Relaxed point defects in Sr3BiN (P63/mmc)

Each is one defect in a periodic cell, named by the atoms that it adds and removes. Nearby atoms may have rearranged, and its site needn't be the most stable one. Unless it was free, the lattice is the bulk crystal's, which may come from another functional.

One N vacancy (Bi12N11Sr36), relaxed in r2SCAN:
59
Lattice="0 12.694 0 10.9933 -6.347 0 0 0 -12.7542" pbc="T T T"
Bi 3.639 -2.101 -11.164
Sr 7.314 -1.948 -11.162
Sr 5.65 0.987 -11.162
Sr 9.023 0.961 -11.162
Bi 0 4.202 -11.164
Bi 7.354 4.246 -11.164
Sr 3.68 4.399 -11.162
Sr 1.97 7.308 -11.162
Sr 5.344 7.334 -11.162
Sr 9.212 -5.318 -11.044
Sr 1.782 1.029 -11.044
Sr 0 10.637 -11.044
N 0 0 -9.641
N 7.329 0 -9.566
N 3.664 6.347 -9.566
Bi 7.344 -4.24 -7.977
Sr 1.705 -0.984 -7.954
Sr 5.641 -0.977 -7.974
Sr 9.019 -0.973 -7.974
Sr 7.327 1.95 -7.974
Sr 0 1.968 -7.954
Bi 3.649 2.107 -7.977
Sr 1.975 5.374 -7.974
Sr 5.352 5.37 -7.974
Sr 9.289 5.363 -7.954
Sr 3.666 8.297 -7.974
Bi 0 8.48 -7.977
N 0 0 -6.377
N 7.329 0 -6.377
N 3.664 6.347 -6.377
Sr 9.289 -5.363 -4.801
Bi 3.649 -2.107 -4.777
Sr 7.327 -1.95 -4.78
Sr 1.705 0.984 -4.801
Sr 5.641 0.977 -4.78
Sr 9.019 0.973 -4.78
Bi 0 4.214 -4.777
Bi 7.344 4.24 -4.777
Sr 3.666 4.397 -4.78
Sr 1.975 7.32 -4.78
Sr 5.352 7.324 -4.78
Sr 0 10.726 -4.801
N 7.329 0 -3.188
N 3.664 6.347 -3.188
N 0 0 -3.114
Sr 1.782 -1.029 -1.71
Sr 0 2.057 -1.71
Sr 9.212 5.318 -1.71
Bi 7.354 -4.246 -1.59
Sr 5.65 -0.987 -1.592
Sr 9.023 -0.961 -1.592
Sr 7.314 1.948 -1.592
Bi 3.639 2.101 -1.59
Sr 1.97 5.386 -1.592
Sr 5.344 5.36 -1.592
Sr 3.68 8.295 -1.592
Bi 0 8.492 -1.59
N 7.329 0 0
N 3.664 6.347 0
